Relaxed structures from a DFT study of these cases:
- an O vacancy with added H near the interface of amorphous SiO2 on amorphous InGaZnO4 (model 2)
- an O vacancy near the interface of amorphous SiO2 on amorphous InGaZnO4 (model 2)

They can include metastable forms and reference structures, such as a clean host or a free molecule. Learned potentials proposed many of the starting structures, and made any amorphous part.

A periodic cell (Ga20HIn20O149Si35Zn20, charge +3), relaxed in r2SCAN:
245
Lattice="11 0 0 0 11 0 0 0 26.7144" pbc="T T T"
O 4.683 3.056 0.02
O 6.851 1.281 0.221
O 3.561 9.024 0.196
Zn 8.872 0.883 0.271
Zn 10.527 3.208 0.407
O 7.179 3.817 0.602
O 6.769 6.789 0.696
Zn 5.629 10.975 0.8
O 6.692 9.38 0.851
O 9.579 10.223 1.054
Ga 2.464 10.508 1.198
Zn 0.445 5.974 1.447
Zn 2.828 7.603 1.358
Zn 2.159 2.57 1.618
O 9.316 2.281 1.657
O 4.04 6.167 1.711
O 0.679 4.041 1.798
O 9.344 5.841 1.777
O 1.321 9.103 1.758
O 4.117 0.049 1.852
H 9.61 4.926 1.974
O 1.462 0.845 2.116
In 8.114 9.518 2.466
Zn 10.472 0.824 2.557
In 5.819 6.674 2.561
In 7.803 3.315 2.718
O 1.531 6.732 2.866
O 3.149 3.303 3.023
In 3.034 5.327 3.398
O 7.551 7.718 3.392
O 8.855 0.081 3.549
O 6.421 2.053 3.487
Ga 4.519 10.224 3.526
O 6.921 5.156 3.57
O 3.415 8.75 3.595
Ga 1.444 8.477 3.661
O 6.367 10.23 3.709
Ga 8.717 6.151 3.786
In 0.284 3.693 3.879
Zn 4.587 2.419 3.976
O 9.284 4.24 4.038
Zn 1.856 0.813 4.308
O 0.151 1.725 4.274
O 4.589 6.413 4.388
O 3.807 0.615 4.5
O 10.122 6.995 4.526
Ga 7.224 0.783 4.598
O 0.822 10.013 4.569
O 1.607 4.764 5.119
Zn 9.981 0.095 5.216
Zn 6.908 8.688 5.207
Ga 5.812 5.204 5.292
O 4.479 3.839 5.388
Ga 3.699 7.815 5.437
O 1.787 7.804 5.49
O 8.623 1.49 5.671
O 5.019 9.108 5.846
O 8.383 9.652 6.033
O 6.659 6.8 6.105
Ga 2.788 3.702 6.2
In 0.213 6.424 6.207
O 6.187 0.99 6.267
O 2.399 1.877 6.273
O 7.049 4.239 6.34
Ga 1.077 9.54 6.448
In 9.11 3.323 6.472
In 4.27 0.157 6.554
O 0.014 0.059 6.89
O 9.503 5.34 6.938
O 3.954 6.733 6.967
O 2.702 9.887 7.221
Zn 6.251 2.74 7.342
Ga 7.748 5.852 7.298
Zn 7.918 0.488 7.392
Ga 0.918 1.553 7.422
O 10.989 3.138 7.41
O 10.888 8.384 7.43
Zn 5.531 7.771 7.485
Ga 9.058 8.892 7.569
O 2.848 4.196 7.941
O 8.094 2.355 8.155
O 1.056 6.125 8.191
O 8.251 7.422 8.305
Ga 2.982 6.07 8.374
O 4.417 0.668 8.592
O 8.392 10.168 8.756
Zn 3.368 2.552 8.891
Zn 0.25 4.448 8.874
O 5.409 3.106 9.001
O 7.221 5.262 9.012
O 5.438 8.834 8.98
O 1.702 1.47 9.072
Ga 0.661 7.874 9.245
In 3.53 9.758 9.184
O 2.575 7.778 9.502
O 4.247 5.863 9.758
Ga 8.738 6.188 9.808
Ga 8.627 2.728 9.874
Ga 5.684 4.697 9.905
O 0.509 9.629 10.014
O 9.993 1.518 10.108
Zn 9.799 10.58 10.081
O 9.514 4.409 10.156
O 10.325 7.116 10.223
In 6.969 8.923 10.361
In 5.284 1.377 10.466
Ga 0.718 1.963 10.527
O 3.694 2.663 10.85
O 1.046 3.822 10.759
O 7.361 2.148 11.107
Ga 3.734 7.085 11.146
O 3.477 10.612 11.062
O 7.874 7.105 11.161
O 6.072 10.64 11.293
O 8.691 9.725 11.521
Ga 2.729 3.92 11.668
O 5.934 4.751 11.721
O 5.337 7.905 11.834
In 1.56 10.112 11.752
Zn 10.559 4.658 11.946
O 0.917 1.105 12.107
O 3.021 5.677 12.213
O 2.719 8.257 12.249
In 9.651 7.944 12.262
In 7.565 0.361 12.507
Zn 6.928 3.394 12.677
O 10.796 6.304 12.821
In 6.698 6.405 12.785
In 4.373 9.651 12.777
Zn 1.473 7.051 13.18
O 0.318 9.05 13.287
O 2.526 3.433 13.421
O 6.14 1.86 13.47
O 8.085 4.742 13.516
O 10.329 3.46 13.59
O 9.007 0.704 13.82
O 8.166 7.572 13.822
O 2.458 10.46 13.794
In 0.918 2.091 13.917
O 5.662 10.488 14.136
In 3.448 5.061 14.279
O 5.258 6.222 14.382
Si 1.146 9.839 14.487
Si 9.166 4.093 14.572
Si 5.602 0.996 14.749
O 0.179 0.064 14.975
O 2.163 6.503 15.069
Si 9.534 10.965 15.127
O 4.134 1.49 15.226
O 8.983 9.474 15.316
O 8.289 3.006 15.393
Si 8.165 8.094 15.358
O 4.018 8.236 15.606
O 1.629 2.447 15.749
O 9.844 5 15.749
Si 5.288 7.228 15.695
O 6.593 8.138 15.778
O 1.426 8.905 15.761
O 6.598 1.137 16.026
Si 3.155 2.374 16.148
O 3.869 3.947 16.14
Si 2.517 7.76 16.058
O 9.198 0.772 16.471
Si 7.991 1.838 16.466
O 8.85 7.216 16.506
O 5.069 6.198 16.927
Si 9.387 5.816 17.08
Si 4.643 4.718 17.406
O 2.545 7.501 17.636
O 3.17 1.902 17.68
O 5.915 3.863 17.818
O 8.231 5.046 17.915
O 7.987 2.395 17.974
O 10.552 6.149 18.154
O 0.751 0.719 18.433
Si 7.392 3.793 18.482
O 3.622 4.792 18.631
Si 2.022 1.716 18.796
Si 2.569 7.881 19.209
O 1.38 3.125 19.262
O 9.869 9.72 19.294
O 2.974 9.416 19.501
Si 10.853 0.004 19.588
Si 10.846 6.505 19.71
O 1.125 7.481 19.796
O 2.888 1.043 19.998
O 3.649 6.998 20.01
O 7.325 3.758 20.091
Si 3.772 5.404 20.129
O 9.897 1.074 20.378
O 0.094 5.098 20.501
O 9.681 7.366 20.464
Si 1.237 3.955 20.637
Si 9.286 8.926 20.623
Si 2.548 10.569 20.559
O 5.215 5.149 20.736
O 0.948 10.491 20.688
O 2.626 4.703 21.019
O 7.693 8.975 21.01
Si 6.496 4.402 21.311
Si 9.377 0.52 21.813
O 0.963 2.858 21.808
O 9.802 9.908 21.882
O 7.759 0.466 21.977
O 7.421 5.502 22.033
O 3.188 10.447 22.021
O 5.963 3.267 22.341
Si 7.239 9.933 22.26
O 5.65 9.802 22.383
O 10.029 1.443 22.971
Si 4.406 10.573 23.04
Si 0.447 2.194 23.158
Si 8.259 5.825 23.349
O 4.891 1.073 23.402
O 9.588 4.872 23.367
O 8.915 7.314 23.378
Si 5.335 2.596 23.636
O 7.825 9.609 23.772
O 1.397 1.143 23.993
O 3.964 3.32 24.216
O 0.431 3.365 24.291
O 0.887 5.927 24.349
Si 8.9 8.572 24.382
O 3.92 9.891 24.434
Si 10.734 4.793 24.465
O 7.377 5.563 24.663
O 6.44 2.74 24.841
O 10.338 9.11 24.842
O 3.119 7.34 24.896
Si 2.027 6.283 25.433
O 5.574 8.182 25.445
Si 4.004 8.616 25.4
Si 1.187 1.169 25.597
Si 3.434 3.445 25.724
O 8.242 8.04 25.834
O 10.122 4.798 26.015
O 2.735 4.89 25.962
O 10.7 1.532 26.156
O 2.288 2.315 26.241
O 1.592 10.731 26.24
Si 6.285 2.754 26.445
In 8.162 5.51 26.502
Si 6.763 8.139 26.505
O 1.25 7.004 26.706
In 0.099 9.193 26.695

A periodic cell (Ga20HIn20O149Si35Zn20, charge +3), relaxed in r2SCAN:
245
Lattice="11 0 0 0 11 0 0 0 26.7144" pbc="T T T"
O 4.731 3.082 0.022
O 1.239 6.988 0.032
O 6.915 1.306 0.221
O 3.481 9.016 0.174
Zn 8.931 0.969 0.28
Zn 10.547 3.27 0.506
O 7.239 3.813 0.618
O 9.343 10.038 0.64
O 6.693 6.808 0.715
O 6.653 9.373 0.913
Zn 5.727 0.073 0.984
Ga 2.526 10.502 1.234
Zn 2.877 7.612 1.406
Zn 0.229 6.006 1.534
Zn 2.248 2.644 1.597
O 9.386 2.229 1.743
O 4.03 6.113 1.738
O 1.237 9.193 1.743
O 0.774 4.069 1.814
O 9.291 5.91 1.83
O 4.158 0.053 1.911
O 1.574 0.913 2.128
In 8.098 9.481 2.539
Zn 10.675 0.908 2.615
In 5.775 6.702 2.604
In 7.909 3.407 2.701
O 1.45 6.759 2.873
O 3.107 3.35 3.114
O 3.442 8.705 3.229
O 9.494 10.63 3.346
In 2.968 5.392 3.41
O 6.431 2.229 3.483
O 7.449 7.747 3.486
O 6.942 5.18 3.567
Ga 1.56 8.51 3.62
Ga 4.575 10.121 3.636
O 6.477 10.466 3.587
Ga 8.753 6.166 3.659
In 0.326 3.717 3.846
Zn 4.58 2.468 3.927
Zn 1.939 0.831 4.25
O 9.325 4.192 4.164
O 0.249 1.77 4.37
O 3.876 0.641 4.485
O 4.553 6.369 4.464
O 1.063 10.02 4.599
Ga 6.992 0.924 4.653
O 10.002 7.002 4.656
O 1.631 4.765 5.17
Zn 9.982 10.972 5.174
Ga 5.87 5.162 5.264
O 8.589 1.374 5.449
Zn 6.876 8.561 5.37
O 4.951 9.197 5.428
O 4.576 3.767 5.5
O 1.906 7.764 5.479
Ga 3.799 7.742 5.629
O 8.332 9.65 6.078
Ga 2.839 3.694 6.212
In 0.259 6.41 6.176
O 6.624 6.732 6.169
O 6.132 1.012 6.332
In 9.153 3.218 6.281
O 7.161 4.199 6.289
O 2.488 1.85 6.373
Ga 1.171 9.51 6.434
In 4.166 0.274 6.566
O 0.029 10.996 6.849
O 9.624 5.206 7.031
O 4.005 6.743 7.147
Ga 7.882 5.801 7.184
O 2.795 9.815 7.234
Zn 7.875 0.397 7.346
Zn 6.26 2.791 7.32
O 10.964 3.037 7.34
Ga 0.917 1.494 7.407
O 10.962 8.375 7.414
Ga 9.136 8.891 7.552
O 8.118 2.276 8.047
O 2.878 4.175 7.959
Zn 5.659 7.053 8.14
O 1.031 6.104 8.202
O 8.417 7.347 8.202
Ga 2.909 6.016 8.434
O 4.412 0.643 8.63
Zn 10.977 4.484 8.678
O 8.412 10.116 8.769
Zn 3.33 2.512 8.889
O 6.931 5.545 8.887
O 5.54 8.766 8.92
O 5.467 3.07 9.01
O 1.664 1.444 9.084
In 3.647 9.672 9.18
Ga 0.65 7.867 9.26
O 2.558 7.758 9.555
Ga 8.568 2.673 9.793
O 4.256 5.892 9.771
Ga 8.695 6.246 9.763
Ga 5.623 4.637 9.941
O 9.356 4.431 10.038
O 0.479 9.612 10.029
O 9.95 1.519 10.109
Zn 9.797 10.582 10.092
O 10.319 7.097 10.243
In 6.99 8.999 10.367
In 5.249 1.375 10.49
Ga 0.666 1.986 10.51
O 3.714 2.758 10.817
O 0.962 3.831 10.77
O 7.338 2.152 11.088
O 7.845 7.146 11.123
O 3.499 10.57 11.055
Ga 3.692 7.09 11.191
O 6.068 10.657 11.315
O 8.689 9.756 11.547
Ga 2.642 3.913 11.667
O 5.959 4.757 11.722
In 1.567 10.123 11.729
Zn 10.527 4.685 11.912
O 5.302 7.912 11.852
O 0.915 1.115 12.084
O 2.978 5.666 12.211
In 9.645 7.961 12.252
O 2.69 8.258 12.299
In 7.56 0.386 12.526
Zn 6.954 3.403 12.678
O 10.757 6.307 12.834
In 6.688 6.429 12.771
In 4.351 9.644 12.823
Zn 1.433 7.05 13.209
O 0.297 9.071 13.274
O 2.517 3.415 13.418
O 6.131 1.883 13.467
O 8.091 4.769 13.501
O 10.32 3.479 13.575
O 9.015 0.751 13.82
O 8.15 7.6 13.801
O 2.438 10.486 13.787
In 0.891 2.089 13.907
O 5.662 10.512 14.146
In 3.435 5.05 14.272
O 5.249 6.209 14.371
Si 1.129 9.85 14.474
Si 9.168 4.12 14.563
Si 5.596 1.023 14.755
O 0.165 0.069 14.982
O 2.151 6.492 15.072
Si 9.519 10.995 15.129
O 4.122 1.504 15.221
Si 8.151 8.116 15.341
O 8.933 9.515 15.296
O 8.282 3.039 15.386
O 4.008 8.233 15.573
O 1.612 2.454 15.736
O 9.846 5.023 15.741
Si 5.274 7.219 15.681
O 1.418 8.901 15.736
O 6.581 8.125 15.768
O 6.591 1.182 16.03
Si 2.509 7.76 16.047
Si 3.136 2.383 16.141
O 3.856 3.954 16.14
O 9.186 0.806 16.472
Si 7.986 1.881 16.471
O 8.871 7.251 16.477
O 5.043 6.204 16.92
Si 9.384 5.846 17.068
Si 4.626 4.724 17.412
O 2.546 7.516 17.626
O 3.152 1.918 17.673
O 5.907 3.886 17.831
O 8.209 5.095 17.891
O 7.991 2.446 17.977
O 10.546 6.165 18.147
O 0.74 0.733 18.418
Si 7.388 3.842 18.489
O 3.611 4.794 18.64
Si 2.007 1.73 18.792
Si 2.571 7.886 19.203
O 1.365 3.135 19.268
O 9.859 9.736 19.273
O 2.978 9.42 19.49
Si 10.847 0.014 19.576
Si 10.841 6.514 19.707
O 1.128 7.481 19.788
O 2.88 1.053 19.982
O 3.652 7.002 20.002
O 7.341 3.832 20.101
Si 3.762 5.407 20.14
O 9.902 1.089 20.37
O 0.076 5.106 20.498
O 9.676 7.382 20.451
Si 2.546 10.578 20.543
Si 1.219 3.962 20.646
Si 9.277 8.941 20.604
O 0.946 10.489 20.665
O 5.197 5.141 20.763
O 2.605 4.718 21.024
O 7.683 8.993 20.984
Si 6.476 4.39 21.343
Si 9.374 0.532 21.801
O 0.95 2.866 21.818
O 7.753 0.483 21.943
O 9.798 9.919 21.859
O 3.189 10.47 22.001
O 7.344 5.454 22.175
Si 7.23 9.952 22.234
O 5.947 3.198 22.307
O 5.644 9.809 22.377
O 10.024 1.441 22.97
Si 4.394 10.571 23.037
Si 0.438 2.199 23.172
O 4.888 1.054 23.445
O 9.567 4.869 23.425
O 8.843 7.301 23.394
Si 8.225 5.797 23.462
Si 5.349 2.577 23.643
O 7.842 9.644 23.737
O 1.383 1.15 24.015
O 3.994 3.332 24.216
O 0.421 3.362 24.306
O 0.881 5.918 24.378
Si 8.87 8.574 24.363
O 3.864 9.871 24.4
Si 10.726 4.786 24.512
O 6.468 2.744 24.834
O 7.436 5.587 24.838
O 10.332 9.046 24.826
O 3.079 7.34 24.894
O 5.527 8.207 25.448
Si 3.957 8.621 25.39
Si 2.017 6.271 25.467
Si 1.208 1.205 25.626
Si 3.477 3.464 25.727
O 8.17 8.165 25.845
O 2.767 4.898 25.973
O 10.157 4.802 26.066
O 10.737 1.582 26.224
O 2.333 2.337 26.244
O 1.62 10.769 26.261
Si 6.336 2.777 26.444
Si 6.684 8.154 26.537
In 0.297 9.084 26.585
In 8.24 5.572 26.692
H 8.814 9.53 26.704

A periodic cell (Ga20HIn20O149Si35Zn20, charge +3), relaxed in r2SCAN:
245
Lattice="11 0 0 0 11 0 0 0 26.7144" pbc="T T T"
O 4.721 3.08 0.007
O 1.215 6.976 0.014
Zn 8.922 0.944 0.246
O 6.912 1.323 0.182
O 3.559 9.024 0.197
Zn 10.587 3.266 0.475
O 7.217 3.84 0.601
O 6.695 6.812 0.681
Zn 5.682 0.039 0.764
O 6.701 9.417 0.838
O 9.627 10.278 1.077
Ga 2.519 10.501 1.163
Zn 2.745 7.568 1.292
Zn 0.243 5.966 1.497
Zn 2.267 2.564 1.641
O 9.397 2.283 1.696
O 3.984 6.182 1.694
O 4.175 0.052 1.828
O 0.834 4.045 1.818
O 9.313 5.857 1.815
O 1.355 9.117 1.753
O 1.551 0.837 2.118
In 8.121 9.532 2.443
Zn 10.539 0.767 2.487
In 5.778 6.648 2.533
In 7.906 3.401 2.671
O 1.442 6.743 2.876
O 3.265 3.303 3.054
In 2.961 5.328 3.33
O 7.507 7.729 3.348
O 6.546 2.102 3.491
O 6.93 5.162 3.543
Ga 4.562 10.238 3.494
O 8.908 0.037 3.593
Ga 8.756 6.152 3.624
Ga 1.507 8.499 3.635
O 3.468 8.753 3.625
O 6.406 10.243 3.735
In 0.265 3.688 3.814
Zn 4.707 2.435 3.989
O 0.21 1.718 4.219
O 9.307 4.234 4.187
Zn 1.947 0.844 4.284
O 4.56 6.348 4.381
O 3.894 0.625 4.502
Ga 7.3 0.805 4.578
O 0.899 10.026 4.559
O 9.957 7.082 4.652
Zn 10.154 0.226 5.148
O 1.608 4.743 5.098
Zn 6.825 8.582 5.113
Ga 5.846 5.181 5.259
H 9.197 8.329 5.286
Ga 3.715 7.784 5.434
O 4.581 3.758 5.501
O 1.792 7.786 5.473
O 8.693 1.434 5.724
O 8.658 9.047 5.786
O 5.059 9.069 5.87
O 6.628 6.764 6.13
O 2.404 1.862 6.24
Ga 2.818 3.682 6.163
In 0.243 6.396 6.199
O 6.259 0.975 6.27
O 7.115 4.249 6.307
In 9.138 3.377 6.399
Ga 1.124 9.528 6.433
In 4.343 0.125 6.546
O 0.054 0.038 6.873
O 3.937 6.744 6.987
O 9.552 5.367 7.064
O 2.751 9.867 7.202
Zn 6.216 2.802 7.289
Ga 7.76 5.85 7.305
Ga 0.937 1.551 7.402
O 10.989 3.123 7.382
O 10.951 8.36 7.439
Zn 7.986 0.668 7.452
Zn 5.532 7.744 7.514
Ga 9.129 8.82 7.59
O 2.855 4.173 7.909
O 8.094 2.484 8.144
O 1.076 6.11 8.209
O 8.212 7.439 8.348
Ga 2.986 6.029 8.373
O 8.48 10.224 8.547
O 4.419 0.659 8.582
Zn 0.186 4.456 8.837
Zn 3.365 2.546 8.875
O 5.41 3.097 8.985
O 7.2 5.27 9.017
O 5.433 8.837 8.99
O 1.698 1.461 9.064
In 3.519 9.759 9.181
Ga 0.68 7.855 9.256
O 2.584 7.778 9.533
O 4.233 5.844 9.769
Ga 8.724 6.184 9.814
Ga 8.619 2.757 9.876
Ga 5.673 4.679 9.911
O 0.5 9.624 10.001
Zn 9.787 10.572 10.012
O 9.97 1.516 10.076
O 9.506 4.42 10.177
O 10.308 7.129 10.213
In 5.273 1.369 10.455
Ga 0.697 1.965 10.504
In 6.869 8.844 10.453
O 1.032 3.818 10.749
O 3.695 2.671 10.834
O 7.354 2.143 11.096
Ga 3.702 7.085 11.148
O 3.462 10.607 11.064
O 7.864 7.068 11.191
O 6.048 10.636 11.31
O 8.655 9.713 11.429
Ga 2.715 3.917 11.654
O 5.925 4.733 11.728
In 1.539 10.118 11.741
O 5.319 7.893 11.848
Zn 10.564 4.654 11.953
O 0.888 1.108 12.089
O 2.998 5.676 12.213
In 9.64 7.949 12.245
O 2.704 8.26 12.274
In 7.573 0.365 12.474
Zn 6.918 3.379 12.686
O 10.784 6.31 12.815
In 6.696 6.372 12.815
In 4.336 9.658 12.803
Zn 1.462 7.042 13.189
O 0.284 9.069 13.27
O 2.523 3.422 13.405
O 6.147 1.836 13.468
O 8.075 4.731 13.529
O 10.321 3.453 13.592
O 8.997 0.679 13.808
O 8.155 7.59 13.813
O 2.425 10.48 13.789
In 0.917 2.08 13.908
O 5.628 10.474 14.162
In 3.433 5.046 14.28
O 5.244 6.209 14.388
Si 1.118 9.842 14.478
Si 9.164 4.085 14.581
Si 5.595 0.988 14.754
O 0.161 0.066 14.985
O 2.15 6.489 15.07
Si 9.516 10.964 15.133
O 4.128 1.505 15.217
O 8.969 9.474 15.332
O 8.282 3.002 15.402
Si 8.153 8.094 15.358
O 4.002 8.229 15.592
O 1.624 2.46 15.737
Si 5.273 7.224 15.696
O 1.406 8.89 15.736
O 9.848 4.993 15.752
O 6.581 8.129 15.774
O 6.584 1.141 16.035
Si 3.147 2.378 16.146
O 3.862 3.95 16.148
Si 2.501 7.753 16.052
O 9.18 0.776 16.473
Si 7.974 1.843 16.482
O 8.842 7.206 16.493
O 5.055 6.203 16.934
Si 9.387 5.815 17.081
Si 4.637 4.721 17.417
O 2.531 7.507 17.63
O 3.155 1.898 17.674
O 5.914 3.873 17.828
O 8.232 5.047 17.912
O 7.973 2.401 17.99
O 10.547 6.158 18.155
O 0.737 0.728 18.438
Si 7.389 3.807 18.498
O 3.624 4.792 18.647
Si 2.011 1.722 18.797
Si 2.561 7.887 19.205
O 1.381 3.137 19.26
O 9.864 9.723 19.302
O 2.967 9.423 19.486
Si 10.846 0.008 19.598
Si 10.842 6.51 19.715
O 1.119 7.488 19.794
O 2.884 1.05 19.992
O 3.643 7.006 20.004
O 7.335 3.805 20.108
Si 3.774 5.414 20.142
O 9.893 1.076 20.39
O 0.094 5.102 20.501
O 9.676 7.368 20.469
Si 1.238 3.959 20.642
Si 9.284 8.929 20.635
Si 2.548 10.575 20.551
O 0.949 10.494 20.688
O 5.219 5.177 20.755
O 2.625 4.71 21.028
O 7.692 8.979 21.024
Si 6.485 4.406 21.34
Si 9.38 0.522 21.829
O 0.964 2.852 21.802
O 9.807 9.91 21.889
O 7.762 0.466 21.994
O 3.201 10.452 22.005
O 7.378 5.466 22.152
O 5.924 3.226 22.301
Si 7.241 9.933 22.279
O 5.653 9.799 22.407
O 10.038 1.445 22.982
Si 4.4 10.57 23.046
Si 0.459 2.197 23.163
O 4.886 1.061 23.434
O 9.595 4.861 23.401
Si 8.259 5.801 23.443
O 8.899 7.301 23.415
Si 5.331 2.591 23.631
O 7.836 9.612 23.786
O 1.405 1.143 23.998
O 3.968 3.327 24.209
O 0.463 3.369 24.288
O 0.899 5.932 24.342
Si 8.899 8.568 24.405
O 3.875 9.883 24.422
Si 10.755 4.79 24.486
O 6.455 2.769 24.812
O 7.456 5.56 24.805
O 3.114 7.333 24.929
O 10.343 9.106 24.853
O 5.576 8.23 25.422
Si 3.997 8.62 25.397
Si 2.014 6.274 25.453
Si 1.207 1.187 25.605
Si 3.455 3.452 25.722
O 8.243 8.073 25.869
O 10.191 4.807 26.045
O 2.739 4.884 25.965
O 10.733 1.579 26.18
O 2.334 2.304 26.246
O 1.591 10.738 26.24
Si 6.33 2.803 26.42
Si 6.746 8.161 26.504
In 8.264 5.584 26.655
In 0.112 9.189 26.698

A periodic cell (Ga20HIn20O149Si35Zn20, charge +1), relaxed in r2SCAN:
245
Lattice="11 0 0 0 11 0 0 0 26.7144" pbc="T T T"
In 8.306 5.59 0.048
In 0.216 9.157 0.137
Zn 9.036 1.147 0.248
O 7.013 1.372 0.233
O 3.577 9.087 0.158
Zn 10.773 3.546 0.63
O 7.201 3.877 0.578
O 6.815 6.933 0.754
O 9.863 10.52 0.933
O 7.029 9.515 1.063
Ga 2.697 10.585 1.123
Zn 2.703 7.618 1.274
Zn 6.239 0.246 1.613
O 3.96 6.265 1.671
O 9.538 2.433 1.756
Zn 2.42 2.562 1.787
O 1.567 9.241 1.83
O 4.339 0.033 1.872
O 1.072 4.047 2.016
O 9.119 5.492 2.03
O 1.682 0.866 2.134
Zn 10.609 0.777 2.436
Zn 10.504 6.982 2.442
In 8.778 9.093 2.374
In 7.88 3.375 2.623
In 5.723 6.639 2.589
O 1.399 6.875 2.876
O 3.617 3.394 2.953
In 2.79 5.279 3.16
O 6.574 1.854 3.254
O 7.417 7.576 3.511
Ga 4.525 10.217 3.545
O 8.941 10.861 3.489
O 6.73 4.995 3.602
Ga 1.618 8.587 3.667
O 3.519 8.701 3.721
In 0.071 3.673 3.792
Ga 8.462 5.945 3.834
O 6.345 10.191 3.756
Zn 4.806 2.366 4.028
O 0.165 1.678 4.195
Zn 1.912 0.856 4.318
O 9.122 4.062 4.346
O 4.415 6.225 4.407
O 3.848 0.617 4.537
Ga 7.355 0.622 4.491
O 10.02 6.719 4.471
O 0.914 10.033 4.616
Zn 10.096 0.134 5.117
O 1.548 4.668 5.06
Zn 6.87 8.645 5.121
Ga 5.708 5.116 5.318
Ga 3.701 7.685 5.461
O 1.766 7.776 5.537
O 8.641 1.37 5.637
O 4.569 3.605 5.613
O 5.016 9.002 5.947
Ga 2.755 3.628 6.128
O 6.6 6.705 6.129
O 8.29 9.584 6.069
O 6.191 0.956 6.214
In 0.221 6.347 6.158
O 2.309 1.823 6.251
In 9.034 3.264 6.421
O 7.043 4.209 6.375
In 4.325 0.047 6.54
Ga 1.07 9.496 6.47
O 10.964 10.991 6.91
O 3.948 6.668 7.032
O 9.525 5.308 7.106
Zn 7.882 0.413 7.308
Zn 6.138 2.693 7.261
Ga 7.712 5.789 7.313
O 2.677 9.884 7.26
Ga 0.87 1.498 7.419
O 10.88 3.041 7.424
O 10.848 8.329 7.434
Zn 5.544 7.731 7.499
Ga 9.021 8.844 7.558
O 2.784 4.12 7.889
O 8.031 2.281 8.127
O 1.041 6.097 8.193
O 8.179 7.403 8.332
Ga 2.946 5.957 8.372
O 4.41 0.623 8.582
Zn 0.021 4.489 8.724
O 8.36 10.128 8.771
Zn 3.328 2.513 8.86
O 5.386 3.066 8.992
O 5.397 8.757 9.035
O 1.659 1.435 9.081
O 7.171 5.241 9.054
Ga 0.639 7.824 9.229
In 3.51 9.718 9.18
O 2.552 7.744 9.543
Ga 8.586 2.701 9.813
O 4.15 5.756 9.808
Ga 8.69 6.177 9.804
Ga 5.636 4.646 9.915
O 0.489 9.583 10.022
Zn 9.812 10.571 10.019
O 9.95 1.507 10.15
O 9.471 4.387 10.152
O 10.3 7.077 10.227
In 7.006 8.948 10.297
In 5.261 1.349 10.427
Ga 0.681 1.986 10.515
O 3.671 2.646 10.837
O 1.022 3.817 10.807
O 7.339 2.154 11.095
Ga 3.681 7.082 11.129
O 3.47 10.601 11.058
O 7.857 7.123 11.168
O 6.075 10.627 11.301
O 8.71 9.738 11.514
Ga 2.718 3.917 11.652
O 5.898 4.74 11.743
In 1.547 10.116 11.739
Zn 10.558 4.67 11.915
O 5.287 7.87 11.853
O 0.896 1.105 12.099
O 2.965 5.686 12.231
In 9.64 7.946 12.241
O 2.69 8.268 12.272
In 7.613 0.394 12.439
Zn 6.92 3.393 12.668
O 10.763 6.302 12.842
In 6.671 6.416 12.766
In 4.38 9.648 12.752
Zn 1.448 7.046 13.166
O 0.29 9.063 13.295
O 2.576 3.417 13.423
O 6.179 1.839 13.477
O 8.072 4.738 13.534
O 10.334 3.466 13.608
O 8.15 7.581 13.825
O 2.433 10.488 13.796
O 8.973 0.717 13.85
In 0.942 2.099 13.896
O 5.606 10.474 14.175
In 3.451 5.079 14.256
O 5.264 6.224 14.404
Si 1.128 9.853 14.48
Si 9.169 4.101 14.577
Si 5.612 0.989 14.746
O 0.163 0.072 14.994
O 2.156 6.502 15.079
Si 9.521 10.976 15.142
O 4.155 1.533 15.221
O 8.976 9.482 15.341
O 8.301 3.029 15.437
Si 8.153 8.106 15.354
O 4.011 8.242 15.611
O 1.64 2.466 15.742
Si 5.286 7.244 15.7
O 9.851 5.019 15.755
O 6.585 8.161 15.79
O 1.419 8.914 15.756
O 6.596 1.144 16.04
Si 2.508 7.767 16.049
Si 3.17 2.411 16.13
O 3.878 3.986 16.149
O 9.188 0.778 16.497
Si 7.984 1.85 16.487
O 8.826 7.223 16.512
O 5.084 6.23 16.952
Si 9.393 5.835 17.082
Si 4.657 4.746 17.415
O 2.541 7.517 17.634
O 3.193 1.949 17.669
O 5.932 3.896 17.835
O 8.264 5.05 17.938
O 7.97 2.402 18.005
O 10.553 6.202 18.158
O 0.768 0.778 18.399
Si 7.402 3.816 18.511
O 3.655 4.816 18.657
Si 2.041 1.77 18.777
Si 2.585 7.91 19.2
O 1.406 3.179 19.252
O 9.871 9.786 19.272
Si 10.869 0.062 19.549
O 2.997 9.447 19.479
Si 10.86 6.55 19.714
O 1.142 7.524 19.8
O 2.897 1.077 19.973
O 3.664 7.034 20.008
O 7.344 3.826 20.123
Si 3.804 5.441 20.151
O 9.939 1.144 20.346
O 0.117 5.141 20.496
O 9.706 7.436 20.468
Si 2.556 10.604 20.532
Si 1.258 3.99 20.644
Si 9.304 8.997 20.609
O 0.955 10.509 20.633
O 5.248 5.216 20.77
O 2.646 4.741 21.028
O 7.711 9.075 20.959
Si 6.5 4.421 21.369
Si 9.403 0.619 21.784
O 0.983 2.863 21.778
O 7.782 0.57 21.881
O 9.827 9.989 21.876
O 3.144 10.485 22.009
O 7.398 5.454 22.203
O 5.625 9.945 22.233
Si 7.211 10.06 22.171
O 5.92 3.242 22.306
O 10.043 1.528 22.952
Si 4.385 10.625 23.011
Si 0.471 2.282 23.182
O 8.778 7.422 23.35
O 4.82 1.125 23.397
O 9.681 5.052 23.402
Si 8.277 5.863 23.483
Si 5.317 2.632 23.655
O 7.766 9.757 23.694
H 10.823 9.509 23.923
O 1.365 1.207 24.032
O 3.993 3.423 24.221
O 0.51 3.507 24.223
O 1.004 6.045 24.311
Si 8.749 8.671 24.34
O 3.953 9.861 24.352
Si 10.832 4.929 24.509
O 10.294 9.232 24.687
O 6.466 2.736 24.81
O 7.537 5.643 24.871
O 3.366 7.328 24.893
Si 2.13 6.412 25.424
Si 4.133 8.678 25.425
O 5.735 8.446 25.561
Si 1.231 1.3 25.667
Si 3.483 3.543 25.752
O 8.325 8.281 25.858
O 10.246 4.927 26.04
O 2.758 4.979 25.976
O 10.805 1.843 26.2
O 2.391 2.381 26.238
O 1.594 10.824 26.253
Si 6.351 2.787 26.432
O 1.328 7.28 26.556
O 4.757 3.136 26.709
Si 6.884 8.347 26.675
